Relaxed structures: amorphous SiO2/HfO2 with an oxide layer of 75% Bi and 25% Th

Each slab has the added oxide between SiO2 below and HfO2 above. Learned potentials melted, quenched and relaxed it. DFT then relaxed only its middle, for up to 12 steps.

A slab (Bi6Hf24O109Si24Th2), relaxed in r2SCAN:
165
Lattice="10.5 0 0 0 10.5 0 0 0 30" pbc="T T F"
O 2.688 8.373 5.349
O 8.114 7.74 5.446
O 5.634 8.903 5.388
O 8.917 5.226 5.681
O 0.233 7.231 5.67
O 9.83 2.774 5.893
O 2.514 5.866 6.018
O 7.098 3.295 6.097
Si 9.237 6.753 6.109
Si 4.132 8.754 6.05
O 1.936 1.716 6.169
Si 1.753 7.309 6.196
Si 7.04 8.724 6.192
O 4.945 4.82 6.339
O 4.581 2.198 6.358
Si 8.638 3.799 6.394
O 7.721 10.191 6.412
Si 0.407 1.832 6.72
O 3.812 10.216 6.658
O 10.269 0.332 6.765
Si 5.612 3.394 6.762
Si 3.354 1.25 6.87
Si 3.883 5.871 6.914
O 4.424 7.41 6.939
Si 8.854 0.055 7.524
O 9.16 6.843 7.732
O 6.888 8.104 7.714
O 1.863 7.658 7.816
O 8.757 3.938 8.021
O 0.353 2.418 8.259
O 3.043 1.366 8.438
O 8.46 1.379 8.374
O 5.71 3.415 8.367
O 3.432 5.638 8.469
Si 8.254 7.881 8.586
O 9.001 9.326 8.569
Si 9.342 2.672 8.852
Si 2.546 6.866 9.094
O 3.309 8.059 9.826
Si 3.303 1.336 10.028
Si 5.723 3.1 9.96
O 7.809 7.416 10.067
O 1.518 6.273 10.179
O 6.735 1.896 10.299
O 4.254 2.59 10.41
O 9.417 3.043 10.389
O 7.188 9.86 10.534
O 4.036 10.451 10.467
O 1.956 1.531 10.912
O 6.178 4.328 10.933
Si 3.948 8.928 11.005
Si 6.929 8.38 11.067
O 5.36 8.16 11.244
Si 7.096 0.739 11.384
O 1.933 4.073 11.529
Si 1.559 5.609 11.665
O 8.643 1.01 11.867
Si 9.207 2.523 11.906
Si 1.683 2.598 12.127
O 0.074 5.829 12.259
O 3.088 8.93 12.385
Si 6.671 4.216 12.5
Bi 10.078 7.82 12.527
O 7.61 8.125 12.514
O 6.112 0.619 12.61
O 0.143 2.499 12.626
O 8.114 3.466 12.625
O 2.615 6.394 12.644
O 6.922 5.687 13.121
O 2.613 2.358 13.397
O 5.555 3.475 13.403
Si 2.665 7.799 13.512
Si 7.442 7.063 13.786
Bi 4.555 1.67 13.902
O 1.108 8.111 13.995
O 9.03 7.061 14.227
O 3.523 7.847 14.84
O 6.474 7.62 14.875
O 4.228 2.611 15.917
Bi 6.031 3.994 16.198
Bi 2.442 4.082 16.38
O 4.192 5.287 16.373
Th 0.112 7.734 16.351
Th 5.037 7.426 16.548
O 9.134 9.169 16.492
Bi 7.714 0.229 16.61
Bi 2.894 0.452 16.849
O 1.181 5.906 17.073
O 1.54 9.314 17.142
O 1.619 2.038 17.177
O 6.608 5.89 17.233
O 6.192 9.383 17.184
O 6.745 2.286 17.269
O 2.616 4.097 18.721
O 7.965 0.355 18.787
O 0.002 7.605 18.776
O 2.776 0.398 18.948
O 5.318 4.023 18.876
O 5.224 7.553 18.896
O 0.119 4.005 18.978
O 2.541 7.525 19.046
O 0.202 0.531 19.052
O 5.443 0.579 19.132
O 7.83 4.082 19.116
O 7.746 7.554 19.091
Hf 1.242 5.813 19.183
Hf 1.197 2.314 19.271
Hf 6.507 2.362 19.298
Hf 6.585 5.762 19.291
Hf 1.271 9.26 19.324
Hf 6.479 9.256 19.322
Hf 3.915 4.063 20.427
Hf 9.202 0.514 20.496
Hf 9.218 4.058 20.527
Hf 3.893 7.504 20.526
Hf 9.14 7.547 20.511
Hf 4.028 0.553 20.577
O 10.305 5.853 20.642
O 5.049 5.778 20.701
O 2.511 2.305 20.846
O 10.275 2.281 20.773
O 5.026 2.375 20.798
O 5.038 9.231 20.783
O 10.301 9.236 20.756
O 7.779 2.164 20.911
O 2.505 5.702 20.894
O 7.808 5.808 21
O 2.52 9.315 20.965
O 7.769 9.36 20.96
O 3.666 0.528 22.629
O 8.915 0.53 22.628
O 3.661 4.038 22.626
O 8.912 4.03 22.628
O 3.667 7.53 22.626
O 8.916 7.533 22.626
O 1.139 0.532 22.824
O 6.389 0.531 22.82
O 1.136 4.031 22.823
O 6.386 4.032 22.823
O 1.142 7.534 22.818
O 6.391 7.533 22.825
Hf 2.252 2.282 23.113
Hf 7.503 2.282 23.112
Hf 2.255 5.783 23.11
Hf 7.503 5.782 23.112
Hf 2.258 9.283 23.112
Hf 7.507 9.282 23.113
Hf 4.923 0.53 24.21
Hf 10.17 0.53 24.212
Hf 4.915 4.032 24.21
Hf 10.166 4.03 24.212
Hf 4.92 7.532 24.212
Hf 10.173 7.532 24.207
O 0.816 2.281 24.639
O 3.626 2.288 24.581
O 6.066 2.28 24.635
O 8.875 2.283 24.585
O 0.816 5.782 24.633
O 3.623 5.785 24.587
O 6.065 5.781 24.636
O 8.876 5.785 24.583
O 0.822 9.28 24.635
O 3.631 9.281 24.586
O 6.072 9.283 24.637
O 8.882 9.283 24.586

A slab (Bi6Hf24O109Si24Th2), relaxed in r2SCAN:
165
Lattice="10.5 0 0 0 10.5 0 0 0 30" pbc="T T F"
O 8.064 9.692 5.297
O 6.904 7.275 5.538
O 8.141 2.042 5.738
O 1.685 6.778 5.808
O 9.667 7.594 5.812
O 1.143 9.414 5.802
O 4.306 6.373 5.934
Si 8.178 8.204 6.002
O 1.596 1.596 6.115
O 2.412 4.269 6.176
Si 8.206 0.493 6.292
Si 0.683 7.931 6.336
O 10.346 3.455 6.49
Si 2.838 5.842 6.461
Si 5.647 7.048 6.59
Si 0.858 0.258 6.684
Si 1.409 3.101 6.749
O 9.749 0.4 6.806
Si 8.802 3.103 6.815
O 8.108 4.556 6.989
O 5.395 8.51 7.319
O 6.993 0.261 7.386
O 7.948 8.412 7.622
O 6.148 6.028 7.738
O 0.767 7.976 7.966
O 2.857 6.079 8.055
Si 6.639 9.309 8.055
O 8.52 2.298 8.211
O 1.36 10.481 8.206
O 1.627 2.932 8.336
Si 7.375 5.182 8.307
Si 0.899 9.18 9.057
O 6.852 3.969 9.241
O 8.537 5.903 9.161
O 3.703 3.997 9.529
Si 7.75 2.658 9.57
Si 3.163 5.559 9.551
O 6.344 9.405 9.633
O 9.922 9.437 9.748
Si 2.134 3.49 9.762
O 6.62 1.556 9.867
O 1.684 5.058 10.14
O 1.841 8.736 10.309
O 4.041 6.534 10.473
O 4.053 1.353 10.749
Si 8.194 6.19 10.713
O 6.663 6.698 10.664
O 8.852 2.783 10.76
O 1.807 2.489 10.973
Si 5.593 1.677 11.103
O 9.376 7.205 11.142
Si 9.433 8.814 11.16
Si 6.426 9.495 11.249
Si 5.268 6.812 11.503
O 7.994 9.327 11.666
Si 2.838 1.543 11.812
O 8.173 5.027 11.786
O 5.745 3.011 11.929
O 5.385 8.419 11.887
Si 1.676 9.119 11.901
O 6.034 0.372 12.007
O 2.142 0.132 12.077
Si 9.019 3.691 12.131
O 0.064 9.161 12.266
O 0.01 4.135 12.532
O 5.208 6.03 12.905
O 2.322 8.071 12.922
O 3.283 2.11 13.272
O 8.319 2.963 13.372
Th 0.678 5.943 13.661
Bi 9.262 0.862 13.979
O 9.208 6.768 14.057
Th 5.796 2.995 14.161
Bi 6.203 7.318 14.453
O 7.44 1.493 14.988
O 2.837 6.326 15.028
Hf 2.789 8.554 14.999
O 4.774 8.705 14.977
O 2.156 10.385 15.001
O 3.949 3.969 15.113
O 0.827 7.773 15.218
Bi 2.543 1.872 15.334
O 8.738 9.708 15.295
O 10.229 2.008 15.434
O 4.815 1.468 15.681
O 6.995 4.161 15.746
O 0.541 5.146 15.729
Hf 9.314 7.899 15.668
Si 3.822 5.358 15.867
O 5.276 6.077 16.023
Hf 8.554 2.914 16.26
O 7.571 7.166 16.463
Bi 6.457 0.254 16.56
Hf 1.359 6.453 16.975
O 2.74 8.086 17.021
O 3.186 5.253 17.38
Hf 6.841 5.569 17.433
O 7.678 1.743 17.508
O 10.208 7.529 17.475
O 8.644 4.507 17.551
Bi 4.137 8.498 18.706
O 5.77 4.069 18.752
O 5.481 6.761 18.78
O 6.05 10.054 18.769
O 10.05 0.302 18.945
O 0.82 5.689 18.877
O 10.2 2.983 19.234
O 7.971 6.405 19.201
Bi 9.385 8.778 19.203
Hf 9.402 4.936 19.341
O 2.889 3.145 19.363
Hf 3.903 4.889 19.387
O 3.08 6.931 19.66
Si 9.631 1.534 19.865
O 8.045 1.419 20.345
Hf 6.48 3.235 20.554
Hf 1.396 3.305 20.633
O 8.102 4.224 20.631
Hf 6.58 6.956 20.625
Hf 6.588 10.328 20.625
Hf 1.44 6.55 20.692
O 0.189 8.147 20.772
O 7.786 8.619 20.781
O 5.277 8.511 21.005
O 5.461 1.488 21.077
O 0.164 1.608 21.141
O 2.652 4.908 21.057
O 0.1 4.958 21.116
O 5.387 5.021 21.051
O 1.283 3.221 22.753
O 6.538 3.218 22.761
O 1.287 6.717 22.753
O 6.538 6.711 22.758
O 1.283 10.214 22.752
O 6.532 10.22 22.76
O 4.008 3.217 22.947
O 9.259 6.721 22.95
O 9.252 10.217 22.945
O 9.259 3.221 22.957
O 4.011 6.717 22.955
O 4.006 10.22 22.955
Hf 5.123 1.469 23.244
Hf 10.368 1.467 23.233
Hf 5.125 4.966 23.241
Hf 10.373 4.971 23.238
Hf 5.121 8.468 23.241
Hf 10.372 8.471 23.235
Hf 2.535 3.217 24.337
Hf 7.786 3.218 24.348
Hf 2.535 6.716 24.341
Hf 7.788 6.717 24.343
Hf 2.532 10.217 24.34
Hf 7.786 10.216 24.342
O 1.236 1.467 24.706
O 6.489 1.471 24.72
O 1.237 4.972 24.716
O 6.489 4.967 24.719
O 1.239 8.469 24.71
O 6.492 8.467 24.711
O 3.677 1.472 24.765
O 8.931 1.463 24.761
O 3.679 4.963 24.76
O 8.933 4.972 24.766
O 3.68 8.466 24.765
O 8.934 8.47 24.763

A slab (Bi6Hf24O109Si24Th2), relaxed in r2SCAN:
165
Lattice="10.5 0 0 0 10.5 0 0 0 30" pbc="T T F"
O 3.106 8.949 5.345
O 0.48 10.253 5.374
O 5.95 8.423 5.497
O 4.925 0.256 5.826
O 8.492 9.428 5.933
Si 4.584 9.181 6.023
O 8.967 1.576 6.075
Si 1.683 9.349 6.068
O 7.892 6.78 6.171
Si 9.61 0.079 6.253
Si 7.364 8.308 6.341
O 0.907 7.991 6.462
O 6.48 2.259 6.589
O 8.209 4.13 6.765
O 10.202 5.732 6.884
Si 5.309 1.259 7.03
Si 8.014 2.541 6.997
Si 8.597 5.654 7.115
O 3.987 2.076 7.398
O 2.145 10.183 7.38
Si 0.682 6.831 7.54
O 4.511 8.769 7.617
O 10.131 0.107 7.81
O 2.105 6.207 7.912
O 7.072 8.589 7.924
O 5.833 0.377 8.293
Si 1.116 0.447 8.373
O 1.533 2.036 8.358
O 8.243 2.182 8.569
Si 3.064 2.583 8.597
Si 5.747 9.278 8.563
O 3.358 4.165 8.664
O 8.265 6.064 8.665
O 0.012 7.313 8.945
Si 2.675 5.5 9.231
O 1.643 0.15 9.933
O 5.039 8.656 9.912
O 3.534 2.042 10.019
O 3.831 6.334 9.976
Si 7.649 2.431 10.06
O 7.131 3.982 10.065
O 1.429 4.977 10.081
Si 7.97 5.388 10.106
Si 0.461 7.907 10.481
O 2.153 8.212 10.505
O 6.34 1.621 10.576
Si 3.796 7.848 10.653
O 9.361 4.926 10.803
Si 2.817 0.884 10.868
O 7.03 6.397 10.944
O 9.768 8.966 10.937
O 8.918 2.115 11.021
O 4.162 0.025 11.304
Si 0.376 5.165 11.274
O 6.974 9.748 11.264
Si 5.805 0.396 11.52
O 0.428 6.743 11.648
Si 8.451 9.335 11.972
O 2.111 1.61 12.116
Bi 5.522 5.635 12.119
O 4.328 7.503 12.168
O 0.905 4.136 12.392
Si 8.992 1.807 12.622
O 8.759 0.222 12.782
O 5.75 0.93 13.023
O 8.264 8.174 13.029
Si 1.332 2.678 13.074
O 7.993 2.896 13.272
O 10.397 2.012 13.363
O 7.023 5.383 13.726
O 2.131 2.972 14.397
O 5.749 3.2 14.405
Si 7.25 3.87 14.36
Si 5.648 1.579 14.496
Bi 3.482 8.628 14.921
O 5.594 8.569 14.99
Bi 0.923 5.436 15.19
Th 7.829 7.486 15.162
O 4.383 0.984 15.331
O 6.863 0.967 15.373
O 2.786 6.73 15.592
O 9.833 6.695 15.61
O 8.086 3.837 15.738
O 6.849 6.085 16.461
Hf 5.843 10.104 16.467
O 0.712 1.011 16.591
Th 2.578 2.231 16.589
O 3.831 4.027 16.589
Bi 9.223 1.522 16.777
O 0.808 4.098 16.784
O 7.577 9.194 16.817
O 3.955 9.305 16.869
Bi 3.972 5.877 17.363
Hf 7.669 4.694 17.609
O 6.529 3.26 18.286
O 5.802 0.244 18.425
O 9.416 2.86 18.437
O 8.988 0.339 18.64
O 2.676 0.384 18.717
O 2.202 2.903 18.729
O 9.29 5.395 18.689
O 2.214 5.537 18.693
O 2.401 8.102 18.697
O 9.267 8.055 18.682
O 6.047 5.614 18.838
O 5.804 8.3 18.824
Bi 0.603 9.384 18.791
Hf 0.587 4.152 18.927
Hf 7.676 9.172 18.973
Hf 3.974 9.267 19.022
Hf 5.938 3.969 20.097
Hf 5.881 1.058 20.304
Hf 2.368 1.615 20.253
Hf 9.263 1.62 20.274
O 4.463 2.501 20.275
Hf 2.247 6.745 20.304
Hf 9.336 6.675 20.265
Hf 5.822 6.904 20.391
O 0.479 2.691 20.477
O 0.554 7.86 20.459
O 0.6 0.182 20.61
O 7.387 2.468 20.578
O 4.004 7.82 20.561
O 7.64 7.803 20.557
O 0.582 5.333 20.706
O 7.594 10.416 20.708
O 4.374 5.238 20.78
O 7.463 5.225 20.84
O 4.184 10.452 20.759
O 2.359 1.185 22.411
O 5.861 1.185 22.415
O 9.361 1.186 22.414
O 2.362 6.437 22.42
O 5.861 6.433 22.417
O 9.364 6.437 22.417
O 2.364 3.91 22.609
O 5.863 3.906 22.611
O 9.364 3.91 22.614
O 2.364 9.158 22.612
O 5.864 9.156 22.609
O 9.362 9.158 22.611
Hf 0.613 5.025 22.902
Hf 4.114 5.024 22.9
Hf 7.613 5.022 22.899
Hf 0.612 10.273 22.895
Hf 4.114 10.271 22.894
Hf 7.614 10.273 22.898
Hf 2.363 2.435 23.997
Hf 5.862 2.434 24
Hf 9.363 2.435 24
Hf 2.362 7.687 24.005
Hf 5.863 7.686 24.001
Hf 9.362 7.686 24.002
O 0.613 1.14 24.367
O 4.112 1.139 24.365
O 7.614 1.139 24.372
O 0.616 3.58 24.424
O 4.113 3.581 24.425
O 7.612 3.58 24.426
O 0.612 6.391 24.376
O 4.114 6.39 24.373
O 7.613 6.39 24.37
O 0.612 8.834 24.424
O 4.114 8.832 24.425
O 7.611 8.831 24.425

A slab (Bi6Hf24O109Si24Th2), relaxed in r2SCAN:
165
Lattice="10.5 0 0 0 10.5 0 0 0 30" pbc="T T F"
O 5.563 3.87 5.373
O 8.309 4.967 5.387
O 2.836 3.386 5.607
O 0.028 6.51 5.646
O 0.514 9.245 5.762
O 0.252 3.848 5.87
O 1.137 1.319 6.065
Si 7.028 4.199 6.075
Si 9.777 5.136 6.109
Si 4.324 3.213 6.249
O 6.629 0.207 6.267
O 9.182 0.542 6.286
O 7.637 2.713 6.283
Si 1.472 2.885 6.343
O 4.456 1.588 6.378
O 4.326 9.26 6.426
Si 0.607 7.782 6.476
Si 0.201 0.11 6.598
Si 5.103 0.162 6.819
Si 7.81 1.194 6.783
O 2.194 7.564 6.795
O 6.644 5.121 7.37
Si 3.623 8.075 7.365
O 4.559 6.758 7.579
O 4.365 4.037 7.671
O 9.522 5.233 7.696
O 10.154 7.907 7.8
O 1.792 2.909 7.935
Si 5.218 5.362 8.138
O 0.399 10.289 8.219
O 5.194 0.178 8.427
O 7.838 1.337 8.384
O 3.38 8.829 8.791
Si 10.381 8.952 9.032
O 2.756 0.836 9.229
Si 2.447 2.418 9.341
O 9.113 3.297 9.314
Si 9.613 4.857 9.3
Si 3.905 10.226 9.366
Si 7.856 2.313 9.665
O 0.59 5.451 9.702
O 5.433 5.661 9.67
O 3.841 3.012 9.942
O 0.958 8.108 9.939
O 6.442 3.039 10.081
O 9.285 9.525 10.063
O 2.94 6.269 10.399
O 1.355 2.77 10.455
Si 1.351 6.639 10.53
O 8.761 5.333 10.646
O 8.206 1.34 10.896
Si 4.452 6.017 10.91
O 4.085 9.885 10.934
Si 5.067 3.22 10.977
Si 9.237 0.151 11.246
O 4.994 7.36 11.614
O 0.146 0.84 11.652
O 4.726 4.652 11.755
Si 0.727 2.367 11.883
Si 8.917 4.633 12.149
O 1.063 6.699 12.109
Si 4.705 8.881 12.076
O 5.044 2.192 12.246
O 10.07 3.462 12.171
O 6.065 9.709 12.327
O 8.657 9.927 12.556
O 7.571 3.949 12.693
O 1.795 2.333 13.095
O 9.387 5.786 13.175
Si 7.26 10.116 13.326
Bi 3.536 1.043 13.372
O 3.743 8.918 13.376
Si 0.175 6.739 13.478
O 7.141 1.125 13.947
O 10.235 8.231 13.914
Bi 6.279 3.115 14.183
O 7.208 9.141 14.607
O 1.086 6.141 14.699
O 4.723 1.368 15.135
Bi 9.525 2.147 15.282
O 4.203 6.347 15.3
Bi 2.954 7.955 15.255
Hf 9.242 8.662 15.613
O 8.87 6.667 15.822
O 8.994 0.231 15.983
O 7.599 2.745 16.001
Bi 6.091 7.052 16.217
Th 6.49 0.298 16.4
O 4.622 8.757 16.55
O 0.124 3.396 16.607
Th 0.088 5.763 16.733
O 0.362 8.28 16.743
O 7.53 8.73 16.944
O 6.132 1.805 18.184
O 1.808 4.739 18.339
O 5.841 7.203 18.408
O 2.376 7.282 18.365
O 2.133 2.021 18.46
O 9.262 1.986 18.509
Bi 4.003 3.226 18.45
O 6.066 4.538 18.46
O 9.263 4.577 18.518
O 9.364 7.186 18.572
O 2.36 9.777 18.56
O 5.878 9.781 18.593
O 9.342 9.709 18.71
Hf 0.479 3.135 18.81
Hf 7.608 3.207 18.831
Hf 0.625 8.521 18.824
Hf 4.057 8.513 18.802
Hf 7.683 8.448 18.97
Hf 2.301 0.652 20.036
O 4.138 1.758 20.035
Hf 5.823 5.808 20.023
Hf 2.3 5.883 19.985
Hf 5.848 0.646 20.081
Hf 9.317 0.647 20.101
Hf 9.328 5.843 20.132
O 4.096 7.015 20.204
O 7.528 1.801 20.338
O 3.994 4.482 20.32
O 0.629 7.014 20.266
O 7.532 6.951 20.341
O 0.535 1.747 20.352
O 0.516 4.445 20.523
O 7.597 4.432 20.53
O 4.09 9.741 20.491
O 0.625 9.75 20.518
O 7.553 9.748 20.554
O 2.309 0.363 22.179
O 5.814 0.36 22.178
O 9.312 0.364 22.179
O 2.318 5.613 22.192
O 5.817 5.612 22.192
O 9.319 5.618 22.198
O 2.313 3.086 22.383
O 5.816 3.086 22.38
O 9.315 3.09 22.387
O 2.317 8.333 22.375
O 5.816 8.331 22.376
O 9.316 8.336 22.384
Hf 0.566 4.204 22.68
Hf 4.065 4.201 22.672
Hf 7.565 4.204 22.677
Hf 4.066 9.45 22.658
Hf 7.565 9.449 22.662
Hf 0.567 9.452 22.66
Hf 2.312 1.611 23.767
Hf 5.813 1.611 23.765
Hf 9.312 1.611 23.768
Hf 2.319 6.867 23.774
Hf 5.816 6.865 23.775
Hf 9.318 6.868 23.78
O 0.561 0.317 24.135
O 4.064 0.318 24.13
O 7.562 0.317 24.135
O 4.069 5.57 24.147
O 0.563 2.758 24.201
O 4.063 2.759 24.196
O 7.562 2.759 24.199
O 0.574 5.571 24.155
O 7.566 5.57 24.152
O 0.57 8.014 24.194
O 4.067 8.015 24.195
O 7.564 8.013 24.196

A slab (Bi6Hf24O109Si24Th2), relaxed in r2SCAN:
165
Lattice="10.5 0 0 0 10.5 0 0 0 30" pbc="T T F"
O 8.124 0.929 5.411
O 9.106 3.44 5.612
O 7.974 6.078 5.555
O 7.489 8.835 5.628
O 5.513 0.102 5.724
O 0.269 1.223 5.683
Si 9.298 1.867 6.049
Si 7.098 10.354 6.073
O 2.879 0.58 6.223
O 4.642 2.486 6.316
Si 8.251 4.642 6.334
O 5.643 7.14 6.348
Si 7.268 7.373 6.309
O 6.774 4.021 6.534
O 1.047 9.253 6.488
Si 1.318 0.357 6.604
Si 4.408 0.924 6.608
O 4.247 4.987 6.571
O 2.831 7.26 6.667
Si 5.257 3.793 7.003
Si 4.265 6.544 6.991
Si 1.547 7.996 7.394
O 7.22 0.104 7.685
O 9.171 1.807 7.669
O 9.016 5.047 7.723
O 0.276 7.023 7.677
O 8.074 7.434 7.742
O 1.049 0.831 8.141
O 4.71 0.629 8.198
Si 9.333 6.546 8.297
O 5.75 8.758 8.501
O 5.366 3.629 8.615
O 4.401 6.579 8.613
Si 6.03 10.327 8.739
Si 10.263 1.562 8.822
O 2.059 8.61 8.802
O 2.837 3.448 9.175
O 0.275 2.95 9.452
Si 5.15 7.653 9.506
Si 4.362 3.683 9.852
O 9.198 6.762 9.889
O 9.681 0.554 9.968
O 6.425 7.009 10.21
O 6.333 0.138 10.275
Si 1.62 3.224 10.29
Si 2.447 8.497 10.382
O 4.049 8.211 10.537
Si 7.814 6.363 10.666
O 7.779 4.796 10.806
O 4.322 5.032 10.812
O 5.032 2.606 10.876
O 1.346 4.6 11.104
O 1.622 7.28 11.076
O 2.238 9.897 11.139
O 1.933 1.998 11.326
Si 9.427 0.777 11.563
O 9.227 2.319 11.79
Si 6.515 10.402 11.86
Si 1.475 5.957 12.018
O 8.132 10.421 12.124
Si 1.805 0.578 12.17
O 7.904 7 12.193
O 6.003 8.927 12.3
Si 5.56 2.663 12.42
Si 4.296 5.212 12.431
O 0.2 0.269 12.451
O 5.7 1.029 12.712
Th 8.943 4.275 12.666
O 2.88 5.852 12.886
Si 6.522 7.522 12.914
O 0.228 5.961 13.01
O 5.425 6.297 12.979
O 6.914 3.233 13.063
O 4.46 3.727 13.089
O 2.578 0.573 13.578
O 10.478 3.27 14.154
O 6.996 7.834 14.422
Bi 8.94 8.832 14.604
O 8.501 5.279 14.797
O 8.472 0.25 15.362
Bi 0.04 1.699 15.649
Bi 6.803 1.682 15.624
Bi 0.06 4.82 15.644
O 5.235 0.237 15.725
Bi 3.187 0.34 15.725
Bi 3.262 6.921 15.851
O 2.35 8.782 15.987
Th 6.913 5.894 16.139
O 9.105 3.146 16.35
O 1.543 3.183 16.326
O 5.648 3.937 16.354
O 5.165 7.512 16.425
O 8.791 7.844 16.38
O 7.071 1.947 17.879
O 3.102 6.983 17.922
O 3.625 1.933 17.969
O 0.079 1.907 18.11
O 7.1 7.147 18.112
O 0.096 9.724 18.12
O 3.544 4.445 18.199
O 0.063 4.498 18.181
O 7.302 4.587 18.154
O 0.167 7.213 18.153
O 3.625 9.635 18.193
O 7.085 9.661 18.153
Hf 5.262 3.273 18.275
Hf 5.422 8.486 18.334
Hf 1.871 3.154 18.375
Hf 8.905 8.377 18.371
Hf 8.876 3.174 18.459
Hf 1.758 8.467 18.497
Hf 3.646 0.605 19.642
Hf 7.074 0.564 19.633
Hf 0.077 0.558 19.666
Hf 3.5 5.824 19.678
Hf 7.098 5.843 19.73
Hf 0.111 5.861 19.702
O 5.21 7 19.692
O 1.884 1.699 19.835
O 5.378 1.738 19.782
O 8.781 1.713 19.863
O 8.843 6.981 19.886
O 5.388 4.466 20.041
O 1.851 7.043 20.032
O 1.814 4.455 20.101
O 1.818 9.714 20.115
O 5.37 9.704 20.104
O 8.859 9.696 20.084
O 8.854 4.449 20.15
O 0.093 0.339 21.789
O 3.593 0.346 21.785
O 7.093 0.346 21.788
O 0.097 5.589 21.793
O 3.594 5.597 21.79
O 7.093 5.598 21.793
O 0.095 3.063 21.983
O 3.594 3.071 21.986
O 7.097 3.072 21.981
O 0.094 8.313 21.974
O 3.595 8.319 21.988
O 7.093 8.32 21.986
Hf 1.844 4.184 22.275
Hf 5.345 4.188 22.271
Hf 8.848 4.186 22.274
Hf 1.843 9.433 22.267
Hf 5.343 9.436 22.273
Hf 8.845 9.435 22.268
Hf 0.093 1.595 23.374
Hf 3.593 1.598 23.371
Hf 7.094 1.602 23.37
Hf 3.593 6.848 23.377
Hf 0.094 6.85 23.372
Hf 7.093 6.851 23.377
O 1.843 0.303 23.739
O 5.341 0.308 23.742
O 8.843 0.305 23.741
O 1.847 5.555 23.747
O 5.342 5.557 23.745
O 8.844 5.557 23.746
O 1.842 2.745 23.803
O 5.346 2.748 23.796
O 8.844 2.747 23.8
O 1.839 7.998 23.798
O 5.344 7.999 23.805
O 8.848 8 23.797
